Relaxed structures from a DFT study of the gas-phase oxidative addition W(CO)5 + NH3 → WH(NH2)(CO)5

They can include metastable forms and fragments. Learned potentials proposed many of the starting structures.

A free molecule (5 C, 3 H, 1 N, 5 O and 1 W atoms, singlet), relaxed in ωB97X-D3(BJ):
15
pbc="F F F"
W 0.027 -0.151 0.139
C 2.08 0.208 0.372
O 3.187 0.424 0.505
C 0.649 -1.013 -1.666
O 0.995 -1.433 -2.664
C -0.298 -2.08 0.649
O -0.477 -3.176 0.95
C -2.033 -0.184 -0.24
O -3.147 -0.151 -0.462
C -0.558 1.021 1.776
O -0.857 1.671 2.658
H 0.584 -0.911 1.624
N -0.034 1.603 -0.995
H 0.64 1.87 -1.695
H -0.758 2.303 -0.95

The reactants' complex (5 C, 3 H, 1 N, 5 O and 1 W atoms, singlet), relaxed in ωB97X-D3(BJ):
15
pbc="F F F"
W 0.104 -0.131 -0.268
C -0.364 1.58 -1.308
O -0.607 2.511 -1.929
C -1.764 -0.893 -0.667
O -2.786 -1.339 -0.931
C 0.749 -0.937 -1.962
O 1.124 -1.405 -2.948
C 2.003 0.583 0.063
O 3.077 0.958 0.205
C 0.602 -1.876 0.698
O 0.894 -2.866 1.196
N -0.664 0.835 1.724
H -0.613 0.192 2.507
H -0.123 1.656 1.975
H -1.632 1.131 1.644
